Relaxed structures: Fm-3m Ca(111) on P6222 NbSi2(10-11)

8 cells of Ca(111) on 3 of NbSi2(10-11), with [10-1] along [2-1-1-3]; the film is strained by +3.6% and +0.7% in the plane and −0.6% along its normal. The learned potential PET-MAD placed the film on the substrate, for up to three pairs of terminations. DFT then relaxed up to 6 Å on each side of the interface, with the rest of the substrate held and the rest of the film rigid, and the same atoms of each slab alone.

The interface (Ca32Nb36Si72), relaxed in r2SCAN+rVV10:
140
Lattice="2.3923 7.7722 0 -11.9614 7.7722 0 0 0 38.4" pbc="T T F"
Si -10.732 8.146 6.803
Si -5.947 8.146 6.803
Si -1.162 8.146 6.803
Si 0.001 2.428 7.199
Si -7.175 10.2 7.199
Si -2.391 10.2 7.199
Si -3.501 5.256 7.796
Si 1.284 5.256 7.796
Nb -8.371 7.822 7.803
Nb -3.586 7.822 7.803
Nb 1.199 7.822 7.803
Si -5.893 13.029 7.796
Nb -2.379 2.959 8.3
Nb -9.556 10.731 8.3
Nb -4.771 10.731 8.3
Nb -5.952 6.009 8.915
Nb -1.168 6.009 8.915
Nb -8.345 13.781 8.915
Si -10.818 8.578 9.112
Si -6.034 8.578 9.112
Si -1.249 8.578 9.112
Si -4.775 3.721 9.361
Si 0.01 3.721 9.361
Si -7.167 11.493 9.361
Si -1.141 1.5 10.043
Si -8.317 9.272 10.043
Si -3.533 9.272 10.043
Si -8.308 6.699 10.095
Si -3.523 6.699 10.095
Si 1.261 6.699 10.095
Si -2.373 4.503 10.668
Si -9.55 12.275 10.668
Si -4.765 12.275 10.668
Nb -10.769 10.048 11.239
Nb -5.985 10.048 11.239
Nb -1.2 10.048 11.239
Si -10.823 7.393 11.253
Si -6.038 7.393 11.253
Si -1.253 7.393 11.253
Nb -4.784 5.209 11.82
Nb 0 5.209 11.82
Nb -7.176 12.981 11.82
Si -1.253 3.003 12.423
Nb -8.373 8.167 12.395
Nb -3.588 8.167 12.395
Nb 1.196 8.167 12.395
Si -8.43 10.776 12.423
Si -3.645 10.776 12.423
Si -7.177 5.91 12.924
Si -2.392 5.91 12.924
Si -9.569 13.682 12.924
Si -3.532 3.705 13.536
Si -10.709 11.477 13.536
Si -5.924 11.477 13.536
Si -10.709 8.921 13.591
Si -5.924 8.921 13.591
Si -1.14 8.921 13.591
Si -9.569 6.716 14.203
Si -4.785 6.716 14.203
Si 0 6.716 14.203
Si -1.253 1.851 14.705
Nb -5.981 4.459 14.732
Nb -1.196 4.459 14.732
Si -8.43 9.623 14.705
Si -3.645 9.623 14.705
Nb -8.373 12.231 14.732
Nb -7.171 7.428 15.319
Nb -2.387 7.423 15.319
Nb -9.559 15.195 15.318
Nb -3.606 2.574 15.896
Si -3.626 5.211 15.915
Si 1.141 5.213 15.931
Nb -10.773 10.363 15.913
Nb -5.998 10.359 15.904
Si -6.015 12.996 15.879
Si -9.553 8.13 16.451
Si -4.771 8.143 16.461
Si 0.007 8.129 16.477
Si -5.876 5.933 16.997
Si -8.273 13.705 17.009
Si -1.157 3.356 17.114
Si -1.111 5.961 17.057
Si -8.34 11.136 17.085
Si -3.533 11.108 17.092
Si 0.014 1.175 17.809
Si -7.168 8.924 17.82
Si -2.426 8.893 17.803
Si -3.667 3.983 18.145
Si -6.084 11.836 18.081
Si 1.105 4.058 18.236
Nb -8.293 6.625 18.168
Nb -3.583 6.584 18.179
Nb 1.275 6.655 18.201
Nb -9.553 9.675 18.821
Nb -2.385 1.814 18.851
Nb -4.8 9.717 18.869
Nb -6.023 4.885 19.308
Nb -1.266 4.851 19.32
Si -10.554 7.404 19.268
Nb -8.419 12.66 19.327
Si -5.809 7.432 19.447
Si -0.059 2.616 20.015
Si -7.307 10.27 19.986
Si -2.415 10.402 19.983
Si -0.27 7.248 20.233
Si -6.005 12.325 20.448
Si -3.565 4.851 20.465
Si 1.141 5.332 20.483
Ca -3.038 7.745 21.099
Ca -8.255 7.499 21.332
Ca 2.338 7.699 21.757
Ca -2.659 2.276 22.059
Ca -9.62 10.93 22.061
Ca -5.497 9.919 22.294
Ca -5.642 5.05 22.506
Ca -0.912 5.393 22.532
Ca -9.094 6.114 24.973
Ca 0.098 1.575 25.233
Ca -1.414 8.189 25.281
Ca 1.413 5.359 25.441
Ca -5.246 7.298 25.382
Ca -7.961 9.996 25.402
Ca -2.714 4.312 25.507
Ca -4.07 11.044 25.628
Ca -0.313 3.652 28.55
Ca -6.892 5.595 28.55
Ca -3.004 6.566 28.55
Ca 0.883 7.538 28.55
Ca -9.583 8.509 28.55
Ca -5.696 9.481 28.55
Ca -1.808 10.452 28.55
Ca -8.387 12.395 28.55
Ca -1.94 2.043 31.639
Ca -4.631 4.958 31.639
Ca -0.744 5.929 31.639
Ca -7.323 7.872 31.639
Ca -3.435 8.844 31.639
Ca -10.014 10.787 31.639
Ca -6.127 11.758 31.639
Ca -8.818 14.673 31.639

The strained slab of Fm-3m Ca(111) alone (Ca32), relaxed in r2SCAN+rVV10:
32
Lattice="2.3923 7.7722 0 -11.9614 7.7722 0 0 0 22.4" pbc="T T F"
Ca -2.159 2.036 6.531
Ca -4.847 4.947 6.534
Ca -0.955 5.919 6.533
Ca -7.539 7.862 6.527
Ca -3.655 8.833 6.533
Ca -10.225 10.78 6.527
Ca -6.337 11.739 6.523
Ca -9.03 14.662 6.525
Ca 0.128 1.388 9.618
Ca -2.563 4.306 9.623
Ca 1.321 5.274 9.624
Ca -9.144 6.241 9.616
Ca -5.258 7.22 9.622
Ca -1.37 8.193 9.621
Ca -7.948 10.132 9.617
Ca -4.061 11.109 9.627
Ca -0.301 3.66 12.789
Ca -6.88 5.603 12.789
Ca -2.992 6.575 12.789
Ca 0.895 7.546 12.789
Ca -9.571 8.518 12.789
Ca -5.684 9.489 12.789
Ca -1.796 10.461 12.789
Ca -8.375 12.404 12.789
Ca -1.928 2.052 15.877
Ca -4.62 4.966 15.877
Ca -0.732 5.938 15.877
Ca -7.311 7.881 15.877
Ca -3.423 8.852 15.877
Ca -10.002 10.795 15.877
Ca -6.115 11.767 15.877
Ca -8.806 14.681 15.877

The interface (Ca32Nb36Si72), relaxed in r2SCAN+rVV10:
140
Lattice="2.3923 7.7722 0 -11.9614 7.7722 0 0 0 38.4" pbc="T T F"
Si 0.012 2.264 6.918
Si -7.164 10.037 6.918
Si -2.38 10.037 6.918
Si -3.515 5.251 7.446
Si 1.269 5.251 7.446
Si -5.907 13.023 7.446
Nb -8.393 7.807 7.486
Nb -3.609 7.807 7.486
Nb 1.176 7.807 7.486
Nb -2.38 2.97 7.988
Nb -9.556 10.743 7.988
Nb -4.772 10.743 7.988
Si -10.797 8.514 8.394
Si -6.013 8.514 8.394
Si -1.228 8.514 8.394
Nb -5.963 5.962 8.572
Nb -1.178 5.962 8.572
Nb -8.355 13.734 8.572
Si -4.772 3.684 8.963
Si 0.012 3.684 8.963
Si -7.165 11.456 8.963
Si -1.128 1.474 9.688
Si -8.314 6.687 9.74
Si -3.53 6.687 9.74
Si 1.255 6.687 9.74
Si -8.305 9.246 9.688
Si -3.52 9.246 9.688
Si -2.379 4.486 10.325
Si -9.556 12.258 10.325
Si -4.772 12.258 10.325
Si -10.823 7.422 10.817
Si -6.039 7.422 10.817
Si -1.254 7.422 10.817
Nb -10.76 10.034 10.852
Nb -5.976 10.034 10.852
Nb -1.191 10.034 10.852
Nb -4.789 5.21 11.454
Nb -0.005 5.209 11.454
Nb -7.182 12.982 11.454
Nb -8.375 8.171 12.042
Nb -3.591 8.171 12.042
Nb 1.194 8.171 12.042
Si -1.247 2.999 12.054
Si -8.424 10.771 12.054
Si -3.64 10.771 12.054
Si -7.177 5.91 12.541
Si -2.392 5.91 12.541
Si -9.569 13.682 12.541
Si -3.532 3.705 13.153
Si -10.709 8.921 13.209
Si -5.924 8.921 13.209
Si -1.14 8.921 13.209
Si -10.709 11.477 13.153
Si -5.924 11.477 13.153
Si -9.569 6.716 13.821
Si -4.785 6.716 13.821
Si 0 6.716 13.821
Si -1.253 1.851 14.322
Nb -5.981 4.459 14.35
Nb -1.196 4.459 14.35
Si -8.43 9.623 14.322
Si -3.645 9.623 14.322
Nb -8.373 12.231 14.35
Nb -7.174 7.408 14.916
Nb -2.388 7.409 14.938
Nb -9.574 15.197 14.935
Nb -3.571 2.602 15.54
Si 1.147 5.213 15.542
Nb -10.789 10.357 15.543
Nb -5.973 10.373 15.516
Si -6.032 12.976 15.532
Si -3.648 5.204 15.572
Si -9.582 8.13 16.026
Si -4.796 8.121 16.005
Si 0.005 8.122 16.066
Si -1.116 5.879 16.641
Si -8.308 13.696 16.639
Si -5.923 5.936 16.686
Si -8.314 11.14 16.703
Si -3.512 11.199 16.719
Si -1.171 3.338 16.767
Si -7.195 8.934 17.314
Si -2.41 9.039 17.347
Si -0.011 1.151 17.471
Si 1.127 4.017 17.807
Nb -8.379 6.684 17.779
Nb -3.585 6.718 17.799
Nb 1.196 6.63 17.857
Si -6.01 11.855 17.858
Si -3.619 4.057 17.997
Nb -4.83 9.63 18.298
Nb -9.553 9.584 18.411
Nb -2.358 1.836 18.577
Si -1.303 7.426 18.703
Nb -8.339 12.576 18.95
Nb -5.965 4.822 19.017
Si -10.708 7.347 18.963
Si -6.108 7.407 19.017
Nb -1.196 4.908 19.055
Si -7.164 10.3 19.473
Si -2.542 10.189 19.643
Si 0.079 2.651 19.662
Si 1.319 5.049 20.053
Si -8.301 7.938 20.131
Si -5.971 13.199 20.071
Si -3.651 5.697 20.165
Si -4.036 8.119 20.161
Si 0.268 7.166 20.361
Ca -5.084 10.68 21.615
Ca -9.281 10.291 21.689
Ca -6.215 6.748 21.937
Ca -8.096 13.958 21.929
Ca -3.771 3.676 22.12
Ca -2.067 7.772 22.094
Ca -0.848 1.243 22.161
Ca -0.213 4.846 22.408
Ca -8.678 7.647 25.112
Ca -4.738 8.578 25.176
Ca -7.469 11.493 25.15
Ca 0.636 2.683 25.343
Ca -6.031 4.632 25.272
Ca 1.754 6.582 25.269
Ca -0.844 9.499 25.346
Ca -2.2 5.591 25.399
Ca -1.695 3.367 28.436
Ca -4.387 6.282 28.436
Ca -0.499 7.253 28.436
Ca -10.965 8.225 28.436
Ca -7.078 9.196 28.436
Ca -3.19 10.168 28.436
Ca -9.769 12.111 28.436
Ca -5.882 13.082 28.436
Ca -1.264 1.09 31.524
Ca -3.956 4.004 31.524
Ca -0.068 4.976 31.524
Ca -6.647 6.919 31.524
Ca -2.759 7.89 31.524
Ca -9.338 9.833 31.524
Ca -5.451 10.805 31.524
Ca -8.142 13.719 31.524

The interface (Ca32Nb36Si72), relaxed in r2SCAN+rVV10:
140
Lattice="2.3923 7.7722 0 -11.9614 7.7722 0 0 0 38.4" pbc="T T F"
Si -6.707 5.175 6.86
Si -1.923 5.175 6.86
Si -9.1 12.947 6.86
Si -10.726 7.456 6.976
Si -5.941 7.456 6.976
Si -1.157 7.456 6.976
Si 0.146 2.126 7.526
Si -7.031 9.899 7.526
Si -2.246 9.899 7.526
Nb -8.341 7.761 8.094
Nb -3.556 7.761 8.094
Nb 1.229 7.761 8.094
Si -3.694 5.229 8.305
Si 1.091 5.229 8.305
Si -6.086 13.001 8.305
Nb -2.354 3.026 8.599
Nb -9.531 10.799 8.599
Nb -4.747 10.799 8.599
Nb -5.963 5.984 9.335
Nb -1.178 5.984 9.335
Si -10.753 8.566 9.294
Si -5.968 8.566 9.294
Si -1.184 8.566 9.294
Nb -8.355 13.757 9.335
Si -4.786 3.65 9.727
Si -0.002 3.65 9.727
Si -7.178 11.422 9.727
Si -1.134 1.486 10.357
Si -8.311 9.258 10.357
Si -3.526 9.258 10.357
Si -8.298 6.721 10.461
Si -3.513 6.721 10.461
Si 1.271 6.721 10.461
Si -2.398 4.492 11.039
Si -9.575 12.264 11.039
Si -4.79 12.264 11.039
Si -10.824 7.42 11.582
Si -6.039 7.42 11.582
Si -1.255 7.42 11.582
Nb -10.761 10.037 11.577
Nb -5.976 10.037 11.577
Nb -1.192 10.037 11.577
Nb -4.785 5.208 12.158
Nb 0 5.208 12.158
Nb -7.177 12.981 12.158
Nb -8.373 8.167 12.743
Nb -3.588 8.167 12.743
Nb 1.196 8.167 12.743
Si -1.253 3.003 12.77
Si -8.43 10.776 12.77
Si -3.645 10.776 12.77
Si -7.177 5.91 13.272
Si -2.392 5.91 13.272
Si -9.569 13.682 13.272
Si -3.532 3.705 13.883
Si -10.709 8.921 13.939
Si -5.924 8.921 13.939
Si -1.14 8.921 13.939
Si -10.709 11.477 13.883
Si -5.924 11.477 13.883
Si -9.569 6.716 14.551
Si -4.785 6.716 14.551
Si 0 6.716 14.551
Si -1.258 1.846 15.059
Nb -5.984 4.454 15.069
Nb -1.191 4.452 15.061
Si -8.441 9.622 15.064
Si -3.65 9.625 15.058
Nb -8.371 12.226 15.071
Nb -7.183 7.423 15.658
Nb -2.398 7.427 15.656
Nb -9.569 15.193 15.665
Nb -3.593 2.586 16.278
Si -3.639 5.2 16.281
Si 1.148 5.2 16.276
Nb -10.768 10.354 16.278
Nb -5.981 10.365 16.28
Si -6.033 12.978 16.314
Si -9.56 8.104 16.792
Si -4.777 8.107 16.769
Si 0.013 8.114 16.787
Si -5.921 5.906 17.337
Si -1.107 5.929 17.319
Si -1.157 3.364 17.408
Si -8.32 11.148 17.431
Si -3.536 11.147 17.439
Si -8.298 13.696 17.367
Si -7.227 8.947 18.128
Si -0.033 1.169 18.17
Si -2.415 8.932 18.151
Nb -3.535 6.631 18.518
Nb 1.254 6.64 18.535
Nb -8.345 6.65 18.58
Si -3.739 4.069 18.703
Si 1.059 4.088 18.664
Si -6.105 11.856 18.767
Nb -2.417 1.901 19.111
Nb -4.801 9.64 19.091
Nb -9.589 9.665 19.12
Si -5.842 7.375 19.507
Nb -1.375 4.876 19.592
Nb -6.07 4.876 19.663
Si -10.672 7.376 19.715
Si -0.97 7.361 19.693
Nb -8.531 12.568 19.656
Si -0.106 2.694 20.273
Si -7.235 10.315 20.341
Si -2.572 10.335 20.265
Ca -2.833 7.813 21.869
Ca 1.32 8.363 21.898
Ca -3.273 4.018 22.038
Ca 0.607 4.985 22.005
Ca -4.908 10.97 22.17
Ca -6.568 7.587 22.252
Ca -9.426 9.891 22.279
Ca -7.496 13.715 22.329
Ca -5.867 4.873 25.238
Ca -1.966 5.765 25.286
Ca 1.9 6.621 25.348
Ca -0.878 9.551 25.28
Ca -7.43 11.426 25.345
Ca 0.52 2.74 25.368
Ca -4.679 8.673 25.421
Ca -8.646 7.65 25.474
Ca -1.622 3.445 28.523
Ca -8.2 5.388 28.523
Ca -4.313 6.359 28.523
Ca -0.425 7.331 28.523
Ca -10.892 8.302 28.523
Ca -7.004 9.274 28.523
Ca -3.117 10.245 28.523
Ca -9.696 12.188 28.523
Ca -1.191 1.167 31.611
Ca -3.882 4.082 31.611
Ca 0.006 5.053 31.611
Ca -6.573 6.996 31.611
Ca -2.686 7.968 31.611
Ca -9.264 9.911 31.611
Ca -5.377 10.883 31.611
Ca -8.068 13.797 31.611
